Relaxed structures from a DFT study of the reaction PH3(g) + H* → PH2* + H2(g) (exchange with a surface group; the molecule's H atom bonds to the surface group's H atom, and the rest of the molecule stays on the surface) at a surface P atom on H-covered GaP(001)-2×2

They can include metastable forms and reference structures, such as a clean host or a free molecule. Learned potentials proposed many of the starting structures, and made any amorphous part.

A slab (Ga24H19P33), relaxed in r2SCAN+rVV10 with the first 28 atoms held:
76
Lattice="10.8736 0 0 0 10.8736 0 0 0 25" pbc="T T F"
H 0.59 0.59 6
H 6.027 0.59 6
H 2.128 2.128 6
H 7.565 2.128 6
H 4.846 4.846 6
H 10.283 4.846 6
H 0.59 6.027 6
H 6.027 6.027 6
H 2.128 7.565 6
H 7.565 7.565 6
H 4.846 10.283 6
H 10.283 10.283 6
P 1.359 1.359 6.929
P 6.796 1.359 6.929
P 4.078 4.078 6.929
P 9.514 4.078 6.929
P 1.359 6.796 6.929
P 6.796 6.796 6.929
P 4.078 9.514 6.929
P 9.514 9.514 6.929
Ga 2.718 0 8.288
Ga 8.155 0 8.288
Ga 0 2.718 8.288
Ga 5.437 2.718 8.288
Ga 2.718 5.437 8.288
Ga 8.155 5.437 8.288
Ga 0 8.155 8.288
Ga 5.437 8.155 8.288
P 9.464 1.434 9.65
P 6.868 4.029 9.64
P 1.354 4.11 9.643
P 1.43 9.467 9.641
P 6.79 9.548 9.641
P 4.114 1.35 9.651
P 9.551 6.787 9.652
P 4.028 6.87 9.651
Ga 0.028 0.023 10.841
Ga 5.466 5.458 10.841
Ga 2.775 2.779 10.902
Ga 8.21 8.216 10.899
Ga 5.479 0.026 11.121
Ga 0.036 5.455 11.123
Ga 8.201 2.782 11.165
Ga 2.768 8.223 11.164
P 1.391 1.391 12.136
P 6.828 6.828 12.134
P 4.139 4.12 12.181
P 9.559 9.571 12.178
P 6.835 1.397 12.576
P 9.56 4.123 12.603
P 1.396 6.832 12.568
P 4.13 9.567 12.596
Ga 2.695 0.261 13.716
Ga 0.108 2.538 13.72
Ga 2.971 5.423 13.72
Ga 8.123 5.697 13.719
Ga 5.546 7.98 13.714
Ga 10.706 8.253 13.721
Ga 8.4 10.866 13.746
Ga 5.281 2.811 13.753
P 2.027 3.492 14.832
P 7.471 8.919 14.84
P 0.786 10.175 14.84
P 6.196 4.768 14.856
P 4.625 6.339 15.148
P 9.04 7.349 15.142
P 10.093 0.873 15.154
P 3.59 1.918 15.151
H 1.682 3.82 16.164
H 6.538 4.488 16.199
H 7.12 9.226 16.174
H 1.126 9.852 16.175
P 7.134 1.658 16.801
H 8.062 2.628 17.256
H 7.597 0.66 17.695
H 6.088 2.101 17.652

A slab (Ga24H19P33), relaxed in r2SCAN+rVV10 with the first 28 atoms held:
76
Lattice="10.8736 0 0 0 10.8736 0 0 0 25" pbc="T T F"
H 0.59 0.59 6
H 6.027 0.59 6
H 2.128 2.128 6
H 7.565 2.128 6
H 4.846 4.846 6
H 10.283 4.846 6
H 0.59 6.027 6
H 6.027 6.027 6
H 2.128 7.565 6
H 7.565 7.565 6
H 4.846 10.283 6
H 10.283 10.283 6
P 1.359 1.359 6.929
P 6.796 1.359 6.929
P 4.078 4.078 6.929
P 9.514 4.078 6.929
P 1.359 6.796 6.929
P 6.796 6.796 6.929
P 4.078 9.514 6.929
P 9.514 9.514 6.929
Ga 2.718 0 8.288
Ga 8.155 0 8.288
Ga 0 2.718 8.288
Ga 5.437 2.718 8.288
Ga 2.718 5.437 8.288
Ga 8.155 5.437 8.288
Ga 0 8.155 8.288
Ga 5.437 8.155 8.288
P 9.464 1.434 9.65
P 6.868 4.029 9.64
P 1.352 4.111 9.641
P 1.43 9.468 9.641
P 6.79 9.546 9.644
P 4.114 1.35 9.652
P 9.55 6.787 9.651
P 4.029 6.87 9.651
Ga 0.032 0.027 10.841
Ga 5.471 5.463 10.841
Ga 2.769 2.776 10.898
Ga 8.207 8.211 10.902
Ga 5.477 0.022 11.123
Ga 0.033 5.453 11.121
Ga 8.208 2.788 11.165
Ga 2.767 8.222 11.164
P 1.386 1.397 12.143
P 6.837 6.817 12.147
P 4.129 4.129 12.168
P 9.566 9.566 12.172
P 6.837 1.4 12.574
P 9.563 4.126 12.604
P 1.393 6.831 12.567
P 4.128 9.563 12.597
Ga 2.692 0.26 13.714
Ga 0.102 2.546 13.737
Ga 5.27 2.822 13.726
Ga 2.967 5.422 13.721
Ga 8.134 5.685 13.747
Ga 5.546 7.976 13.714
Ga 10.705 8.25 13.724
Ga 8.409 10.86 13.729
P 2.037 3.486 14.839
P 7.466 8.929 14.833
P 0.782 10.172 14.84
P 6.189 4.76 14.856
P 3.604 1.913 15.141
P 4.622 6.335 15.148
P 10.089 0.869 15.155
P 9.036 7.363 15.152
H 1.714 3.82 16.174
H 6.484 4.433 16.2
H 7.121 9.257 16.165
H 1.121 9.848 16.175
P 9.287 3.82 16.817
H 8.371 2.85 17.294
H 10.323 3.405 17.692
H 8.816 4.846 17.678

A slab (Ga24H19P33), relaxed in r2SCAN+rVV10 with the first 28 atoms held:
76
Lattice="10.8736 0 0 0 10.8736 0 0 0 25" pbc="T T F"
H 0.59 0.59 6
H 6.027 0.59 6
H 2.128 2.128 6
H 7.565 2.128 6
H 4.846 4.846 6
H 10.283 4.846 6
H 0.59 6.027 6
H 6.027 6.027 6
H 2.128 7.565 6
H 7.565 7.565 6
H 4.846 10.283 6
H 10.283 10.283 6
P 1.359 1.359 6.929
P 6.796 1.359 6.929
P 4.078 4.078 6.929
P 9.514 4.078 6.929
P 1.359 6.796 6.929
P 6.796 6.796 6.929
P 4.078 9.514 6.929
P 9.514 9.514 6.929
Ga 2.718 0 8.288
Ga 8.155 0 8.288
Ga 0 2.718 8.288
Ga 5.437 2.718 8.288
Ga 2.718 5.437 8.288
Ga 8.155 5.437 8.288
Ga 0 8.155 8.288
Ga 5.437 8.155 8.288
P 9.463 1.434 9.65
P 6.867 4.029 9.641
P 1.353 4.111 9.642
P 1.432 9.465 9.64
P 6.788 9.549 9.642
P 4.115 1.349 9.652
P 9.552 6.787 9.651
P 4.027 6.87 9.65
Ga 0.03 0.023 10.837
Ga 5.467 5.461 10.84
Ga 2.772 2.777 10.9
Ga 8.208 8.215 10.896
Ga 5.474 0.02 11.126
Ga 0.039 5.457 11.123
Ga 8.203 2.784 11.167
Ga 2.769 8.222 11.168
P 1.393 1.387 12.134
P 6.828 6.83 12.134
P 4.13 4.127 12.175
P 9.566 9.566 12.171
P 6.833 1.397 12.577
P 9.564 4.126 12.599
P 1.4 6.833 12.575
P 4.128 9.562 12.606
Ga 2.689 0.261 13.723
Ga 0.107 2.535 13.713
Ga 5.272 2.823 13.737
Ga 2.976 5.424 13.733
Ga 8.126 5.696 13.715
Ga 5.548 7.971 13.724
Ga 10.707 8.256 13.726
Ga 8.409 10.858 13.73
P 2.027 3.486 14.828
P 6.219 4.749 14.846
P 7.473 8.92 14.838
P 0.768 10.188 14.848
P 9.041 7.349 15.141
P 10.073 0.889 15.154
P 3.594 1.919 15.151
P 4.646 6.318 15.161
H 1.663 3.808 16.156
H 6.553 4.424 16.18
H 7.131 9.241 16.173
H 1.105 9.863 16.183
H 3.098 4.24 18.016
P 4.46 4.056 18.365
H 4.167 3.006 19.274
H 4.414 5.053 19.374

A slab (Ga24H17P33), relaxed in r2SCAN+rVV10 with the first 28 atoms held:
74
Lattice="10.8736 0 0 0 10.8736 0 0 0 25" pbc="T T F"
H 0.59 0.59 6
H 6.027 0.59 6
H 2.128 2.128 6
H 7.565 2.128 6
H 4.846 4.846 6
H 10.283 4.846 6
H 0.59 6.027 6
H 6.027 6.027 6
H 2.128 7.565 6
H 7.565 7.565 6
H 4.846 10.283 6
H 10.283 10.283 6
P 1.359 1.359 6.929
P 6.796 1.359 6.929
P 4.078 4.078 6.929
P 9.514 4.078 6.929
P 1.359 6.796 6.929
P 6.796 6.796 6.929
P 4.078 9.514 6.929
P 9.514 9.514 6.929
Ga 2.718 0 8.288
Ga 8.155 0 8.288
Ga 0 2.718 8.288
Ga 5.437 2.718 8.288
Ga 2.718 5.437 8.288
Ga 8.155 5.437 8.288
Ga 0 8.155 8.288
Ga 5.437 8.155 8.288
P 9.463 1.433 9.643
P 6.868 4.031 9.641
P 1.355 4.11 9.648
P 4.029 6.869 9.642
P 1.432 9.464 9.638
P 6.788 9.551 9.648
P 4.113 1.352 9.656
P 9.552 6.785 9.653
Ga 0.037 0.032 10.826
Ga 5.453 5.455 10.841
Ga 2.783 2.787 10.916
Ga 8.2 8.203 10.896
Ga 5.481 0.034 11.137
Ga 0.029 5.453 11.127
Ga 8.203 2.774 11.162
Ga 2.781 8.224 11.153
P 1.389 1.39 12.137
P 6.813 6.827 12.137
P 4.149 4.121 12.193
P 9.558 9.576 12.162
P 6.823 1.426 12.587
P 9.556 4.116 12.601
P 1.432 6.812 12.561
P 4.127 9.56 12.599
Ga 10.836 8.33 13.648
Ga 8.418 0.035 13.706
Ga 2.727 0.29 13.71
Ga 0.118 2.544 13.726
Ga 7.89 5.463 13.699
Ga 5.477 7.914 13.727
Ga 5.355 2.943 13.82
Ga 3.024 5.425 13.763
P 2.043 3.486 14.838
P 8.97 7.372 14.818
P 7.403 8.98 14.791
P 0.793 10.215 14.857
P 3.621 1.928 15.136
P 10.075 0.888 15.165
P 6.283 4.661 15.197
P 4.677 6.283 15.213
H 1.687 3.799 16.171
H 7.224 9.167 16.183
H 1.113 9.845 16.184
H 9.911 5.722 16.708
P 9.204 6.929 16.965
H 10.396 7.687 17.145
